Relaxed crystal structures

CuAg7 (P4/mmm), relaxed in r2SCAN+rVV10:
{"group": "P4/mmm", "cell": {"a": 2.861, "c": 15.914}, "sites": [["Cu", "1a", 0, 0, 0], ["Ag", "1b", 0, 0, 0.5], ["Ag", "2g", 0, 0, 0.24], ["Ag", "2h", 0.5, 0.5, 0.1097], ["Ag", "2h", 0.5, 0.5, 0.37]]}

LiCu2Au8 (C2/m), relaxed in r2SCAN+rVV10:
{"group": "C2/m", "cell": {"a": 14.128, "b": 4.066, "c": 6.39, "beta": 107.86}, "sites": [["Li", "2a", 0, 0, 0], ["Cu", "4i", 0.275, 0, 0.3641], ["Au", "4i", 0.1003, 0, 0.4576], ["Au", "4i", 0.1804, 0, 0.9239], ["Au", "4i", 0.3579, 0, 0.8013], ["Au", "4i", 0.4536, 0, 0.2693]]}

Li2Cu3 (P-1), relaxed in r2SCAN+rVV10:
{"group": "P-1", "cell": {"a": 4.747, "b": 4.831, "c": 6.212, "alpha": 75.25, "beta": 70.88, "gamma": 86.36}, "sites": [["Li", "2i", 0.0948, 0.7946, 0.4065], ["Li", "2i", 0.2007, 0.4487, 0.1098], ["Cu", "1a", 0, 0, 0], ["Cu", "1d", 0.5, 0, 0], ["Cu", "2i", 0.3625, 0.3378, 0.6794], ["Cu", "2i", 0.3974, 0.8297, 0.6899]]}

Li2Cu3 (I4/mmm), relaxed in r2SCAN+rVV10:
{"group": "I4/mmm", "cell": {"a": 2.502, "c": 19.414}, "sites": [["Cu", "2a", 0, 0, 0], ["Cu", "4e", 0, 0, 0.2039], ["Li", "4e", 0, 0, 0.3977]]}

Li2Cu3 (P-1), relaxed in PBEsol:
{"group": "P-1", "cell": {"a": 4.745, "b": 4.83, "c": 6.202, "alpha": 75.18, "beta": 70.99, "gamma": 86.25}, "sites": [["Li", "2i", 0.0973, 0.7947, 0.4067], ["Li", "2i", 0.2015, 0.4488, 0.1099], ["Cu", "1a", 0, 0, 0], ["Cu", "1d", 0.5, 0, 0], ["Cu", "2i", 0.3609, 0.3379, 0.6792], ["Cu", "2i", 0.3968, 0.8295, 0.69]]}

LiCu8 (P-1), relaxed in r2SCAN+rVV10:
{"group": "P-1", "cell": {"a": 4.369, "b": 4.365, "c": 5.643, "alpha": 74.92, "beta": 82.74, "gamma": 80.21}, "sites": [["Li", "1a", 0, 0, 0], ["Cu", "2i", 0.1122, 0.5533, 0.7744], ["Cu", "2i", 0.2233, 0.1121, 0.55], ["Cu", "2i", 0.3362, 0.6698, 0.3319], ["Cu", "2i", 0.4434, 0.2272, 0.1099]]}

Cu5Au (Cmmm), relaxed in r2SCAN+rVV10:
{"group": "Cmmm", "cell": {"a": 3.671, "b": 10.992, "c": 3.67}, "sites": [["Cu", "2a", 0, 0, 0], ["Cu", "4i", 0, 0.3275, 0], ["Cu", "4j", 0, 0.1726, 0.5], ["Au", "2c", 0.5, 0, 0.5]]}

NaLi6Cu6 (Immm), relaxed in r2SCAN+rVV10:
{"group": "Immm", "cell": {"a": 4.915, "b": 8.545, "c": 8.929}, "sites": [["Na", "2a", 0, 0, 0], ["Li", "4g", 0, 0.3478, 0], ["Li", "4h", 0, 0.3142, 0.5], ["Li", "4i", 0, 0, 0.3369], ["Cu", "4j", 0.5, 0, 0.2389], ["Cu", "8k", 0.25, 0.25, 0.25]]}
